Relaxed point defects in CaZrV2O8 (I-4m2)

Each is one defect in a periodic cell, named by the atoms that it adds and removes. Nearby atoms may have rearranged, and its site needn't be the most stable one. Unless it was free, the lattice is the bulk crystal's, which may come from another functional.

One O vacancy (Ca8O63V16Zr8, net moment 0.5 μB), relaxed in r2SCAN:
95
Lattice="7.0099 -7.0099 6.1432 14.0198 0 12.2863 -14.0198 14.0198 0" pbc="T T T"
Ca -7.002 7.01 0.038
O 0.03 1.367 2.059
O -6.925 8.378 2.113
O -3.466 5.754 2.642
O -10.547 12.751 2.747
V 0.009 0 3.093
V -6.926 7.01 3.138
O -8.258 10.48 3.449
O -1.248 3.511 3.454
O 1.372 0 4.122
O -5.564 7.01 4.245
Zr -3.423 7.01 4.455
Zr 3.504 0 4.633
V -0.003 3.498 4.62
V -7.011 10.506 4.613
O -3.577 4.895 5.113
O -3.577 9.125 5.113
O 3.512 -2.132 5.16
O 3.512 2.132 5.16
O -0.013 2.26 5.8
O 0.002 4.762 5.758
O -6.971 9.253 5.776
O -7.04 11.756 5.768
V -3.516 3.521 6.138
Ca -0.091 7.01 6.145
V -3.516 10.499 6.138
O -2.522 7.01 6.376
O 2.273 0 6.505
O 4.787 0 6.492
O -2.133 3.544 7.15
O 4.888 -3.534 7.167
O 2.125 3.519 7.168
O -4.884 10.52 7.169
V 3.538 0 7.631
Zr 7.013 -3.506 7.686
Zr -0.002 3.507 7.688
V -3.509 7.01 7.783
O 7.06 -1.38 8.187
O 7.06 1.38 8.187
O -0.055 5.636 8.185
O -0.055 8.383 8.185
O 3.544 1.256 8.785
O 3.495 5.765 8.844
O -3.473 12.775 8.839
O -3.537 8.278 8.89
Ca 10.515 -3.484 9.226
V 7.075 0 9.194
Ca 3.5 3.518 9.219
V -0.021 7.01 9.208
O 8.259 -3.521 9.609
O 1.245 3.549 9.598
O 5.762 3.499 9.597
O -1.248 10.55 9.592
O 5.68 0 10.193
O 8.425 0 10.235
O -1.389 7.01 10.229
O 1.366 7.01 10.213
Zr 3.504 7.01 10.75
Zr 10.532 0 10.753
V 7.007 3.512 10.763
V -0.001 10.524 10.756
O 10.513 -2.118 11.274
O 10.513 2.118 11.274
O 3.512 4.877 11.279
O 3.512 9.143 11.279
O 7.012 2.248 11.901
O 6.997 4.75 11.944
O -0.03 9.274 11.911
O 0.039 11.776 11.919
V 10.516 -3.49 12.299
Ca 13.983 0 12.329
V 10.516 3.49 12.299
Ca 0.034 7.01 12.267
O 9.225 0 12.688
O 11.742 0 12.655
O 2.278 7.01 12.655
O 4.774 7.01 12.666
O 11.898 -3.476 13.31
O 4.877 3.466 13.293
O 9.135 3.491 13.312
O 2.126 10.509 13.312
Zr 14.023 -3.504 13.829
V 10.487 0 13.824
Zr 7.007 3.503 13.831
V 3.528 7.01 13.82
O 14.049 -1.367 14.345
O 7.094 5.642 14.399
O 10.505 1.245 14.987
O 3.537 8.255 14.983
Ca 17.525 -3.526 15.369
Ca 10.51 3.492 15.362
O 8.255 3.461 15.742
O 15.269 -3.489 15.752
O 12.643 0 16.375
O 5.686 7.01 16.39
